Relaxed surfaces of RuFeMn2 (P4/mmm)

Miller indices refer to the conventional cell with roughly a = 3.7 Å, c = 3.8 Å. A slab's termination, or an adsorbate's site, needn't be the most stable one. Unless it was free, the lattice is the bulk crystal's, which may come from another functional.

A (111) slab (5 Fe, 10 Mn and 5 Ru atoms, net moment 16 μB), relaxed in r2SCAN:
20
Lattice="5.2062 0 0 -2.5422 4.7106 0 0 0 23.0968" pbc="T T F"
Mn 1.333 0.88 7.054
Mn 3.926 0.884 7.224
Fe 2.691 3.254 7.239
Ru 0.08 3.219 7.366
Ru 2.528 1.87 9.325
Fe -0.05 1.846 9.394
Mn -1.332 4.228 9.363
Mn 1.259 4.215 9.432
Ru -0.122 0.397 11.548
Fe 2.481 0.397 11.548
Mn -1.393 2.753 11.548
Mn 1.21 2.753 11.548
Mn 1.161 1.291 13.665
Mn 3.752 1.278 13.734
Fe 2.47 3.66 13.703
Ru -0.107 3.636 13.771
Ru 2.34 2.287 15.731
Fe -0.27 2.251 15.857
Mn -1.505 4.622 15.873
Mn 1.088 4.626 16.043

A (001) slab (3 Fe, 6 Mn and 3 Ru atoms, net moment 10.2 μB), relaxed in r2SCAN with the first 4 atoms held:
12
Lattice="3.638 0 0 0 3.7242 0 0 0 24.2362" pbc="T T F"
Ru 0 0 11.136
Fe 1.819 1.862 11.136
Mn 1.819 0 13.1
Mn 0 1.862 13.1
Fe 1.819 1.862 7.168
Ru 0 0 7.307
Mn 1.819 0 9.19
Mn 0 1.862 9.178
Ru 0 0 15.078
Fe 1.819 1.862 15.066
Mn 0 1.862 16.895
Mn 1.819 0 17.077

A (212) slab (18 Fe, 36 Mn and 18 Ru atoms, net moment 61.9 μB), relaxed in r2SCAN:
72
Lattice="5.4117 0 0 0.286 15.5231 0 0 0 25.8187" pbc="T T F"
Mn 1.761 14.118 7.228
Fe 4.446 14.217 7.445
Mn 2.983 8.654 7.804
Mn 0.146 0.878 7.857
Ru 2.79 0.819 7.998
Ru 0.215 8.798 7.991
Mn 4.241 3.087 8.335
Mn 1.695 10.965 8.265
Fe 4.426 10.923 8.426
Fe 1.573 3.047 8.494
Mn 2.963 5.301 9.028
Ru 0.248 5.191 9.215
Mn 0.429 13.022 9.214
Ru 3.126 13.009 9.185
Mn 1.67 7.42 9.659
Fe 4.409 7.426 9.655
Fe 1.845 15.202 9.809
Mn 4.561 15.198 9.82
Ru 0.299 1.905 10.348
Mn 0.453 9.668 10.315
Ru 3.134 9.667 10.262
Mn 3.016 1.886 10.378
Fe 4.417 4.037 10.995
Mn 1.713 4.059 11.024
Fe 1.85 11.777 11.044
Mn 4.556 11.783 11.045
Mn 0.422 6.244 11.622
Ru 3.139 6.231 11.586
Ru 0.579 13.936 11.7
Mn 3.273 13.962 11.713
Fe 1.864 8.428 12.201
Mn 4.556 8.44 12.192
Mn 1.71 0.646 12.301
Fe 4.423 0.63 12.291
Mn 0.429 2.822 12.909
Ru 3.135 2.822 12.909
Ru 0.572 10.584 12.909
Mn 3.278 10.584 12.909
Fe 1.847 5.014 13.528
Mn 4.56 4.998 13.518
Mn 2 12.728 13.627
Fe 4.692 12.739 13.617
Ru 0.565 7.232 14.119
Mn 3.283 7.205 14.105
Mn 0.722 14.924 14.196
Ru 3.417 14.936 14.233
Fe 1.853 1.607 14.824
Mn 4.556 1.585 14.795
Mn 2 9.385 14.774
Fe 4.706 9.39 14.775
Mn 3.253 3.758 15.441
Ru 0.559 3.739 15.471
Mn 0.691 11.499 15.504
Ru 3.421 11.501 15.556
Mn 1.994 5.969 15.998
Fe 4.711 5.966 16.009
Fe 2.147 13.741 16.164
Mn 4.886 13.747 16.16
Ru 0.61 0.454 16.604
Mn 0.715 8.146 16.605
Ru 3.43 8.159 16.634
Mn 3.307 0.343 16.79
Fe 4.697 2.597 17.325
Fe 2.13 10.244 17.392
Mn 2.029 2.557 17.484
Mn 4.86 10.202 17.554
Ru 3.48 4.825 17.821
Ru 0.929 12.37 17.827
Mn 0.712 4.767 17.961
Mn 3.573 12.513 18.015
Fe 2.11 6.95 18.373
Mn 4.795 7.049 18.591
